Relaxed structures from a DFT study of these cases:
- an O vacancy with added 2 F near the interface of amorphous HfO2 on amorphous In3GaZn2O8
- an O vacancy near the interface of amorphous HfO2 on amorphous In3GaZn2O8

They can include metastable forms and reference structures, such as a clean host or a free molecule. Learned potentials proposed many of the starting structures, and made any amorphous part.

A periodic cell (F2Ga10Hf40In30O159Zn20), relaxed in r2SCAN:
261
Lattice="11 0 0 0 11 0 0 0 26.6804" pbc="T T T"
O 7.948 0.971 0.014
In 1.849 9.2 0.245
O 4.373 5.674 0.282
F 4.759 0.251 0.646
Ga 0.869 4.071 0.746
O 3.646 8.29 0.748
O 10.531 5.39 0.888
In 9.666 1.804 0.963
O 0.486 7.755 1.104
Zn 5.045 2.212 1.167
Zn 6.977 7.282 1.259
O 6.948 9.723 1.329
O 7.105 5.215 1.382
O 8.899 7.403 1.588
In 9.854 9.329 1.804
In 1.949 0.947 1.942
O 0.617 2.577 1.894
O 0.854 10.163 1.91
O 1.956 5.039 2.002
Zn 7.239 0.463 2.147
In 3.728 6.455 2.065
In 8.956 5.247 2.334
In 4.99 9.407 2.266
O 9.232 0.252 2.429
O 3.569 2.229 2.449
Ga 0.801 6.477 2.444
O 6.46 2.368 2.501
O 5.566 7.385 2.589
Zn 6.092 4.274 2.7
O 9.187 3.146 2.752
O 3.224 10.486 2.906
O 2.221 7.342 3.269
Zn 3.019 3.838 3.372
O 4.582 5.033 3.544
O 5.899 10.868 3.594
O 10.543 5.942 3.661
Zn 4.313 0.947 3.831
In 1.763 9.258 3.807
O 10.417 9.047 3.91
Zn 7.785 2.375 3.969
In 10.991 3.323 3.996
O 7.889 5.61 4.163
O 0.692 1.245 4.251
F 4.542 8.714 4.428
In 9.98 0.049 4.534
In 5.657 6.73 4.695
In 9.244 7.39 4.657
O 1.838 3.852 4.872
O 7.306 8.134 4.867
O 8.09 0.703 4.963
In 6.56 9.942 5.39
O 3.513 1.278 5.493
O 7.029 3.103 5.638
O 9.767 3.673 5.624
Ga 8.052 4.676 5.798
O 1.948 9.218 5.875
O 3.833 6.791 5.966
In 1.545 1.295 6.23
In 2.571 5.185 6.322
O 6.303 5.527 6.293
O 10.732 0.056 6.536
O 9.909 7.979 6.535
Ga 3.465 8.438 6.666
O 4.844 9.713 6.739
Zn 5.494 3.605 6.847
In 7.637 1.458 6.938
Ga 4.251 0.447 6.975
Zn 0.347 9.185 6.987
O 7.529 10.383 7.209
O 5.586 1.598 7.434
O 8.779 5.374 7.39
O 3.791 4.095 7.537
O 0.952 5.562 7.496
In 10.505 4.014 7.669
O 2.689 0.434 7.918
O 0.829 2.344 7.921
Ga 9.111 7.114 7.909
O 9.066 2.337 8.093
Zn 6.424 6.057 8.111
O 2.949 8.111 8.488
In 10.309 0.584 8.565
O 7.511 7.607 8.717
O 6.358 4.078 8.766
O 0.515 9.755 8.889
Zn 1.366 6.714 9.011
In 6.999 9.725 9.085
O 10.348 7.048 9.273
Zn 2.096 2.065 9.38
Zn 5.426 1.353 9.454
In 2.623 9.972 9.491
In 4.352 4.447 9.562
O 4.911 10.441 9.632
O 7.285 1.193 9.731
O 5.321 6.4 9.732
O 9.055 10.044 9.736
In 8.007 3.354 9.775
O 10.007 4.273 9.799
O 3.987 2.456 9.926
O 2.671 5.648 10.179
Ga 10.492 8.798 10.279
O 10.434 1.24 10.513
In 3.733 7.385 10.619
O 2.279 0.542 10.771
Ga 9.766 5.934 10.786
O 1.244 7.889 10.761
In 6.971 7.082 11.015
O 6.568 9.1 11.124
O 1.636 3.037 11.174
O 7.968 5.279 11.168
In 8.552 0.576 11.265
O 9.125 7.682 11.34
In 10.603 3.072 11.617
O 3.46 9.162 11.581
Ga 5.09 10.147 11.584
O 8.492 2.709 11.788
Zn 0.736 0.396 11.865
In 3.542 1.964 11.966
O 4.03 4.101 12.095
In 2.031 4.874 12.07
O 10.805 9.697 12.076
O 5.41 0.911 12.246
O 10.852 5.272 12.172
O 5.242 6.827 12.445
In 1.355 8.348 12.798
Zn 8.085 4.259 12.913
O 8.034 10.681 13.025
In 9.114 8.799 13.119
O 10.788 1.514 13.161
Ga 4.976 5.169 13.212
O 2.252 6.493 13.442
O 2.592 1.008 13.586
O 5.166 9.86 13.651
O 6.4 4.169 13.752
O 1.205 3.912 13.932
O 10.671 7.572 13.935
Zn 5.797 8.031 13.931
O 7.658 7.675 14.014
Hf 6.348 0.416 14.197
O 9.251 4.653 14.401
Hf 0.067 5.654 14.383
Zn 3.361 10.381 14.356
Zn 9.769 0.729 14.695
Hf 1.166 2.056 14.687
O 2.237 8.783 14.712
O 4.332 5.325 14.974
O 5.212 1.954 15.057
O 8.068 0.416 15.39
Hf 3.111 6.963 15.376
O 0.464 10.948 15.381
Zn 8.309 6.723 15.508
O 10.412 2.428 15.684
Hf 5.835 3.914 15.718
O 4.877 7.984 15.654
O 1.517 5.841 15.949
O 2.461 2.415 16.217
O 5.822 10.771 16.153
O 7.502 2.811 16.341
O 6.993 5.446 16.349
O 10.023 5.988 16.267
O 3.094 10.76 16.306
Hf 9.259 3.908 16.401
Hf 1.351 9.746 16.648
Hf 4.342 1.244 16.816
O 7.645 7.949 17.018
Hf 5.81 8.938 17.168
Hf 7.795 0.93 17.307
O 4.696 3.42 17.312
O 2.514 7.837 17.321
O 10.805 8.305 17.384
O 0.11 4.104 17.612
Hf 0.628 6.432 17.695
O 9.491 10.683 17.653
Hf 1.99 3.324 17.907
O 8.616 4.635 18.216
O 5.947 1.285 18.294
O 9.213 2.055 18.292
Hf 7.083 6.025 18.314
Hf 9.033 8.81 18.319
O 5.305 7.387 18.397
O 4.495 9.892 18.521
O 7.226 10.033 18.493
O 1.286 10.656 18.477
O 3.362 1.906 18.659
O 2.187 5.169 18.743
O 0.88 2.118 19.116
Hf 10.473 0.547 19.238
O 5.978 4.838 19.334
Hf 3.579 8.139 19.301
Hf 5.246 3.018 19.401
Hf 10.032 3.654 19.433
O 10.669 5.848 19.521
O 8.357 7.175 19.463
O 1.457 7.695 19.728
Hf 2.506 0.649 20.044
O 9.982 9.475 20.02
Hf 5.919 10.708 20.015
O 6.804 2.441 20.512
Hf 1.524 5.759 20.643
O 3.628 6.614 20.649
O 4.516 1.023 20.707
O 9.825 1.918 20.732
O 2.738 9.678 20.705
O 8.716 4.472 20.751
O 5.137 9.059 20.922
O 0.654 0.16 20.998
O 0.493 3.972 21.037
O 4.266 3.693 21.088
Hf 9.295 6.325 21.13
Hf 0.719 9.059 21.179
O 7.377 10.696 21.341
O 2.307 1.899 21.683
O 0.101 6.962 21.894
Hf 7.49 3.452 22.008
Hf 0.335 2.125 22.067
O 8.042 7.606 22.053
Hf 4.422 5.488 22.157
O 6.424 5.188 22.351
O 2.283 5.63 22.523
Hf 4.153 2.144 22.588
Hf 3.941 9.107 22.553
Hf 8.274 9.529 22.576
O 1.991 8.545 22.801
O 10.272 9.402 22.805
O 4.215 0.01 23.114
O 8.847 5.362 23.096
O 6.181 2.301 23.275
O 8.877 2.59 23.314
O 4.846 7.361 23.276
O 4.032 4.035 23.547
O 0.606 0.662 23.727
O 0.435 3.238 23.798
Hf 7.251 6.595 23.795
Hf 1.367 6.856 23.803
O 7.329 8.677 24.154
O 8.601 10.907 24.269
O 3.192 1.846 24.495
Hf 9.729 4.187 24.533
Hf 7.499 1.708 24.742
Hf 10.52 10.247 24.7
O 5.748 5.693 24.934
O 10.955 5.888 24.887
O 3.744 9.187 24.88
O 2.822 6.272 25.029
O 6.091 0.156 25.126
Hf 4.085 0.14 25.196
O 0.606 8.491 25.243
Hf 1.165 1.9 25.261
O 8.068 3.503 25.512
Hf 3.876 4.285 25.509
O 8.426 6.313 25.481
Hf 4.517 7.35 25.575
Hf 7.353 9.786 25.992
O 10.84 0.572 26.205
O 5.322 3.052 26.193
O 10.627 3.13 26.197
O 2.205 3.49 26.282
Zn 6.73 4.64 26.288
Hf 10.081 7.085 26.335
O 6.236 8.072 26.301
O 9.338 9.16 26.278
O 2.365 0.292 26.434

A periodic cell (F2Ga10Hf40In30O159Zn20), relaxed in r2SCAN:
261
Lattice="11 0 0 0 11 0 0 0 26.6804" pbc="T T T"
F 2.13 1.492 0.325
O 4.323 5.74 0.343
In 1.744 9.194 0.29
F 4.216 0.135 0.484
Zn 6.058 1.457 0.589
Ga 0.791 4.144 0.725
O 3.571 8.324 0.699
O 10.383 5.476 0.912
In 9.633 1.835 0.994
O 0.323 7.801 1.155
O 6.585 10.277 1.201
O 6.939 5.243 1.448
Zn 6.827 7.272 1.567
In 9.878 9.336 1.841
O 0.868 10.28 1.889
O 0.453 2.779 2.001
Zn 5.431 3.833 1.978
O 1.882 5.108 1.99
In 3.637 6.515 2.109
In 4.801 9.568 2.097
O 8.645 7.582 2.277
O 9.212 0.243 2.44
In 1.841 1.144 2.374
In 8.784 5.237 2.378
O 6.247 2.057 2.542
Ga 0.692 6.479 2.454
O 3.5 2.367 2.642
Zn 7.282 0.236 2.763
O 9.006 3.157 2.768
O 5.322 7.633 2.828
O 3.176 10.514 3.076
O 2.103 7.399 3.251
O 4.593 5.008 3.37
Zn 2.94 3.939 3.504
O 10.491 5.825 3.675
Zn 4.471 1.121 3.77
In 1.659 9.295 3.846
O 5.742 10.598 3.802
Zn 7.558 2.541 3.911
In 10.882 3.526 4.004
O 10.441 9.139 3.97
O 0.647 1.351 4.259
O 7.855 5.588 4.278
In 9.129 7.438 4.532
In 9.956 0.142 4.56
In 5.721 6.451 4.652
O 7.996 0.665 4.881
O 1.75 3.889 4.996
O 7.173 7.982 5.069
O 3.51 1.337 5.452
In 6.585 9.828 5.536
O 6.995 3.064 5.668
O 9.724 3.661 5.697
O 3.813 6.838 5.776
Ga 8.024 4.641 5.884
O 1.893 9.139 5.903
In 1.56 1.449 6.217
In 2.571 5.24 6.378
O 6.221 5.402 6.382
O 10.743 0.117 6.524
O 9.833 7.972 6.461
O 4.728 9.661 6.562
Ga 3.392 8.374 6.691
Ga 4.203 0.416 6.882
In 7.633 1.441 6.909
Zn 5.441 3.531 6.917
Zn 0.259 9.192 6.947
O 7.567 10.381 7.263
O 5.569 1.514 7.414
O 8.717 5.361 7.473
O 0.931 5.599 7.522
O 3.751 4.116 7.592
In 10.492 4.036 7.708
O 2.675 0.429 7.879
O 0.82 2.374 7.949
Ga 9.077 7.134 7.875
O 9.039 2.315 8.105
Zn 6.45 6.013 8.161
O 2.964 8.067 8.499
In 10.324 0.592 8.567
O 7.487 7.622 8.718
O 6.331 4.01 8.812
O 0.502 9.742 8.854
Zn 1.339 6.712 9.057
In 7.024 9.736 9.15
O 10.305 7.054 9.255
Zn 5.409 1.304 9.427
Zn 2.099 2.059 9.384
In 2.611 9.963 9.456
In 4.349 4.427 9.627
O 4.895 10.388 9.62
O 7.265 1.13 9.764
In 7.998 3.317 9.793
O 10.002 4.257 9.814
O 5.335 6.37 9.763
O 9.073 10.042 9.762
O 3.988 2.422 9.919
O 2.67 5.656 10.203
Ga 10.485 8.791 10.273
O 10.442 1.247 10.512
In 3.757 7.375 10.638
O 2.273 0.523 10.749
O 1.213 7.892 10.743
Ga 9.754 5.93 10.779
In 6.977 7.075 11.041
O 1.647 3.028 11.181
O 7.965 5.266 11.17
O 6.559 9.091 11.157
In 8.577 0.569 11.29
O 9.118 7.674 11.349
In 10.61 3.073 11.63
O 3.434 9.149 11.582
Ga 5.07 10.131 11.593
O 8.493 2.696 11.798
Zn 0.745 0.389 11.864
In 3.543 1.948 11.958
O 4.052 4.095 12.07
In 2.037 4.865 12.082
O 10.805 9.696 12.078
O 5.398 0.896 12.246
O 10.853 5.27 12.163
O 5.243 6.826 12.458
In 1.363 8.348 12.783
Zn 8.086 4.255 12.917
O 8.042 10.667 13.041
In 9.123 8.789 13.129
O 10.787 1.507 13.154
Ga 4.98 5.162 13.211
O 2.264 6.496 13.425
O 2.586 0.99 13.566
O 5.163 9.845 13.641
O 6.403 4.169 13.759
O 1.21 3.905 13.924
O 10.685 7.571 13.926
Zn 5.809 8.028 13.949
O 7.666 7.657 14.016
Hf 6.347 0.407 14.196
Zn 3.365 10.37 14.345
O 9.262 4.64 14.393
Hf 0.072 5.656 14.376
Zn 9.774 0.717 14.693
Hf 1.172 2.046 14.682
O 2.242 8.777 14.699
O 4.325 5.317 14.963
O 5.222 1.95 15.059
O 8.069 0.44 15.391
Hf 3.121 6.97 15.368
O 0.471 10.943 15.369
Zn 8.307 6.726 15.531
O 10.426 2.421 15.671
Hf 5.834 3.922 15.726
O 4.889 7.978 15.668
O 1.529 5.845 15.93
O 5.821 10.744 16.125
O 2.472 2.402 16.201
O 10.034 5.992 16.248
O 7.507 2.834 16.339
O 3.102 10.746 16.288
Hf 9.28 3.902 16.39
O 6.961 5.471 16.362
Hf 1.357 9.743 16.644
Hf 4.342 1.225 16.802
O 7.665 7.963 17.027
Hf 5.828 8.943 17.178
Hf 7.816 0.952 17.304
O 4.674 3.434 17.313
O 2.519 7.84 17.306
O 10.814 8.31 17.372
O 0.144 4.121 17.585
Hf 0.649 6.443 17.68
O 9.507 10.69 17.65
Hf 2.026 3.335 17.889
O 5.947 1.284 18.244
O 9.253 2.083 18.236
O 8.639 4.66 18.189
Hf 7.084 6.023 18.332
Hf 9.054 8.817 18.33
O 5.318 7.381 18.4
O 4.522 9.907 18.515
O 7.254 10.056 18.507
O 1.314 10.672 18.459
O 3.374 1.895 18.647
O 2.213 5.18 18.734
O 0.904 2.143 19.1
Hf 10.512 0.562 19.212
Hf 3.6 8.156 19.3
Hf 5.244 2.984 19.378
Hf 10.063 3.68 19.397
O 6.012 4.799 19.354
O 10.687 5.88 19.493
O 8.353 7.186 19.475
O 1.486 7.712 19.717
O 10.037 9.468 20.008
Hf 5.976 10.739 20.037
Hf 2.533 0.651 20.057
O 6.844 2.336 20.413
Hf 1.552 5.78 20.627
O 4.537 1.036 20.691
O 9.827 1.938 20.675
O 8.725 4.491 20.71
O 3.647 6.634 20.661
O 2.765 9.678 20.705
O 5.189 9.073 20.88
O 0.675 0.175 20.981
O 0.489 4.014 21.002
O 4.313 3.655 21.098
Hf 9.334 6.338 21.116
Hf 0.754 9.069 21.189
O 7.402 10.672 21.424
O 2.315 1.924 21.68
Hf 7.518 3.382 21.894
O 0.145 6.975 21.881
Hf 0.318 2.162 22.04
O 8.087 7.627 22.071
Hf 4.445 5.452 22.154
O 6.463 5.091 22.349
O 2.315 5.57 22.506
Hf 4.036 9.022 22.535
Hf 4.147 2.153 22.606
Hf 8.316 9.528 22.666
O 2.067 8.506 22.819
O 10.33 9.429 22.824
O 4.163 0.003 23.046
O 8.904 5.404 23.046
O 5.035 7.246 23.122
O 6.216 2.228 23.174
O 8.936 2.558 23.187
O 4.133 4.031 23.618
O 0.466 0.817 23.656
Hf 7.23 6.557 23.698
O 0.429 3.316 23.753
Hf 1.414 6.813 23.796
O 7.243 8.65 24.204
O 8.632 10.831 24.34
O 3.183 1.883 24.54
Hf 9.729 4.195 24.464
Hf 7.586 1.659 24.577
O 4.15 9.078 24.696
Hf 10.768 10.27 24.712
O 10.985 5.828 24.878
O 5.794 5.73 25.008
O 2.934 6.362 24.974
Hf 3.908 0.042 25.07
O 6.015 0.292 25.232
O 0.481 8.313 25.221
Hf 1.125 1.978 25.26
O 7.961 3.531 25.284
O 1.912 10.538 25.371
O 8.417 6.293 25.451
Hf 3.897 4.293 25.6
Hf 4.628 7.339 25.626
Hf 7.327 9.793 25.988
O 2.045 3.83 26.079
O 10.714 0.648 26.19
O 10.546 3.195 26.198
Hf 10.089 7.049 26.224
Zn 6.891 4.742 26.292
O 9.244 9.093 26.432
O 7.924 1.179 26.602
O 6.286 8.108 26.578
O 5.261 3.196 26.678

A periodic cell (F2Ga10Hf40In30O159Zn20), relaxed in r2SCAN:
261
Lattice="11 0 0 0 11 0 0 0 26.6804" pbc="T T T"
O 7.92 0.991 0.025
O 4.353 5.749 0.307
In 1.759 9.177 0.264
F 2.241 1.501 0.371
F 4.379 0.21 0.546
Ga 0.827 4.135 0.713
O 3.618 8.37 0.685
O 10.448 5.475 0.905
In 9.63 1.862 0.961
O 0.344 7.81 1.141
Zn 4.715 2.18 1.176
O 6.784 9.849 1.277
O 7.029 5.371 1.399
Zn 6.889 7.464 1.542
In 9.819 9.378 1.803
O 1.945 5.112 1.94
O 0.84 10.256 1.873
Zn 7.178 0.57 2.031
O 0.488 2.792 2.019
In 3.681 6.543 2.063
In 4.837 9.593 2.115
O 8.712 7.571 2.24
O 9.175 0.302 2.434
In 1.733 1.098 2.391
In 8.859 5.277 2.363
Ga 0.724 6.469 2.419
O 6.295 2.323 2.471
Zn 5.974 4.213 2.492
O 3.49 2.26 2.66
O 9.014 3.184 2.776
O 5.34 7.653 2.823
O 3.145 10.493 3.086
O 2.13 7.39 3.222
Zn 2.981 3.961 3.396
O 4.599 5.084 3.465
O 5.801 10.832 3.603
O 10.521 5.853 3.666
In 1.592 9.262 3.791
O 10.393 9.161 3.943
Zn 4.301 0.97 3.957
Zn 7.617 2.415 3.966
In 10.907 3.541 4.021
O 0.629 1.331 4.286
O 7.833 5.621 4.252
In 9.889 0.154 4.519
In 9.122 7.465 4.506
In 5.702 6.616 4.72
O 1.787 4.023 4.858
O 7.987 0.74 4.975
O 7.187 8.121 4.985
In 6.603 10.001 5.363
O 3.435 1.39 5.57
O 6.976 3.113 5.684
O 9.722 3.674 5.682
O 3.772 6.942 5.712
O 1.833 9.303 5.844
Ga 8.021 4.672 5.871
In 1.487 1.184 6.28
In 2.561 5.303 6.304
O 6.243 5.509 6.388
O 4.711 9.743 6.384
O 10.625 0.067 6.517
O 9.826 7.917 6.455
Ga 3.34 8.489 6.608
Zn 5.435 3.601 6.896
Zn 0.217 9.163 6.944
Ga 4.205 0.434 6.969
In 7.59 1.478 6.986
O 7.458 10.401 7.23
O 5.528 1.59 7.44
O 8.735 5.316 7.486
O 0.946 5.572 7.516
O 3.768 4.239 7.551
In 10.524 4.005 7.69
O 2.67 0.318 7.945
O 0.808 2.29 7.945
Ga 9.097 7.075 7.883
O 9.05 2.347 8.108
Zn 6.354 6.061 8.194
O 2.859 8.086 8.342
In 10.267 0.584 8.57
O 7.503 7.585 8.735
O 6.297 4.08 8.82
O 0.439 9.753 8.834
Zn 1.419 6.751 9.011
In 6.985 9.689 9.097
O 10.345 7.051 9.258
Zn 2.091 1.958 9.375
Zn 5.396 1.33 9.457
In 2.569 9.808 9.54
In 4.29 4.467 9.595
O 4.938 10.398 9.596
O 7.261 1.23 9.719
O 9.012 10.048 9.745
In 7.988 3.378 9.772
O 10.025 4.258 9.812
O 5.262 6.429 9.835
O 3.951 2.446 9.899
O 2.625 5.671 10.246
Ga 10.458 8.807 10.249
O 10.41 1.216 10.521
O 1.273 8.03 10.702
O 2.278 0.465 10.757
Ga 9.78 5.928 10.769
In 6.996 7.079 11.002
In 3.754 7.218 11.085
O 1.633 2.981 11.197
O 7.986 5.272 11.165
O 6.603 9.098 11.165
In 8.506 0.583 11.257
O 9.14 7.674 11.34
In 10.587 3.051 11.596
O 3.497 9.165 11.602
Ga 5.112 10.139 11.564
O 8.479 2.706 11.782
Zn 0.731 0.396 11.857
In 3.539 1.932 11.94
O 4.045 4.092 12.079
In 2.014 4.811 12.111
O 10.78 9.707 12.083
O 5.412 0.902 12.225
O 10.853 5.268 12.176
O 5.377 6.779 12.537
In 1.334 8.365 12.78
Zn 8.048 4.239 12.903
O 8.043 10.699 13.035
In 9.122 8.809 13.113
O 10.801 1.527 13.155
O 2.572 6.608 13.191
Ga 4.976 5.117 13.254
O 2.598 1.006 13.575
O 5.189 9.858 13.653
O 6.39 4.107 13.783
O 10.704 7.529 13.884
O 1.216 3.944 13.958
Zn 5.864 8.059 13.976
O 7.714 7.704 14.069
Hf 6.357 0.418 14.206
Zn 3.372 10.374 14.325
O 9.198 4.615 14.407
Hf 10.975 5.615 14.377
Zn 9.774 0.728 14.672
Hf 1.176 2.047 14.688
O 2.232 8.78 14.675
O 4.313 5.299 14.993
O 5.205 1.932 15.079
Hf 3.147 6.999 15.333
O 8.083 0.424 15.393
O 0.478 10.955 15.365
Zn 8.289 6.716 15.562
O 10.422 2.427 15.663
O 4.904 7.983 15.667
Hf 5.824 3.896 15.755
O 1.493 5.935 15.824
O 5.85 10.746 16.144
O 2.467 2.387 16.214
O 10.006 5.964 16.256
O 3.108 10.724 16.275
O 7.493 2.805 16.36
Hf 9.257 3.877 16.416
O 6.955 5.449 16.375
Hf 1.354 9.743 16.643
Hf 4.348 1.19 16.827
O 7.668 7.944 17.047
Hf 5.842 8.941 17.191
Hf 7.821 0.919 17.311
O 4.666 3.411 17.335
O 2.533 7.84 17.283
O 10.818 8.292 17.362
O 0.158 4.112 17.572
Hf 0.659 6.422 17.651
O 9.517 10.673 17.658
Hf 2.038 3.312 17.905
O 9.255 2.068 18.245
O 8.635 4.641 18.205
O 5.965 1.267 18.268
Hf 7.082 6.017 18.345
Hf 9.067 8.798 18.341
O 5.323 7.379 18.397
O 4.524 9.913 18.5
O 7.264 10.037 18.511
O 1.312 10.662 18.456
O 3.378 1.863 18.651
O 2.215 5.187 18.69
O 0.901 2.129 19.106
Hf 10.511 0.55 19.229
Hf 3.594 8.157 19.282
Hf 5.264 2.971 19.394
Hf 10.072 3.666 19.409
O 6.004 4.799 19.363
O 10.689 5.866 19.477
O 8.361 7.167 19.483
O 1.485 7.707 19.699
O 10.034 9.462 20.016
Hf 5.986 10.73 20.045
Hf 2.538 0.636 20.065
O 6.838 2.334 20.466
Hf 1.558 5.775 20.604
O 3.654 6.626 20.618
O 4.542 1.022 20.696
O 9.837 1.93 20.706
O 8.732 4.454 20.721
O 2.769 9.665 20.69
O 5.189 9.063 20.868
O 0.68 0.158 20.983
O 0.509 4.008 20.995
O 4.283 3.645 21.061
Hf 9.336 6.304 21.12
Hf 0.757 9.058 21.189
O 7.42 10.656 21.405
O 2.318 1.907 21.678
O 0.147 6.958 21.867
Hf 7.536 3.362 21.959
Hf 0.341 2.154 22.059
Hf 4.47 5.453 22.096
O 8.125 7.605 22.074
O 6.473 5.085 22.332
O 2.332 5.589 22.471
Hf 4.033 9.014 22.526
Hf 4.164 2.146 22.593
Hf 8.341 9.525 22.66
O 2.068 8.501 22.796
O 10.351 9.414 22.83
O 4.171 10.992 23.037
O 8.894 5.342 23.054
O 5.023 7.244 23.121
O 6.2 2.241 23.24
O 8.884 2.55 23.303
O 4.093 4.034 23.533
O 0.475 0.795 23.662
Hf 7.259 6.542 23.718
O 0.418 3.288 23.775
Hf 1.407 6.806 23.766
O 7.298 8.628 24.172
O 8.65 10.845 24.342
O 3.188 1.857 24.51
Hf 9.706 4.166 24.516
Hf 7.513 1.643 24.728
O 4.112 9.071 24.68
Hf 10.751 10.262 24.726
O 0.006 5.809 24.862
O 5.791 5.683 24.953
O 2.924 6.348 24.951
Hf 3.975 0.039 25.055
O 6.049 0.152 25.155
O 0.525 8.309 25.196
Hf 1.165 1.937 25.264
O 8.466 6.268 25.429
O 1.956 10.575 25.407
O 8.01 3.475 25.48
Hf 3.853 4.359 25.486
Hf 4.647 7.334 25.58
Hf 7.351 9.763 25.963
O 2.061 3.792 26.066
O 10.767 0.641 26.219
O 10.588 3.176 26.221
Hf 10.126 7.045 26.203
Zn 6.742 4.641 26.321
O 5.217 3.156 26.353
O 6.327 8.011 26.435
O 9.314 9.084 26.371
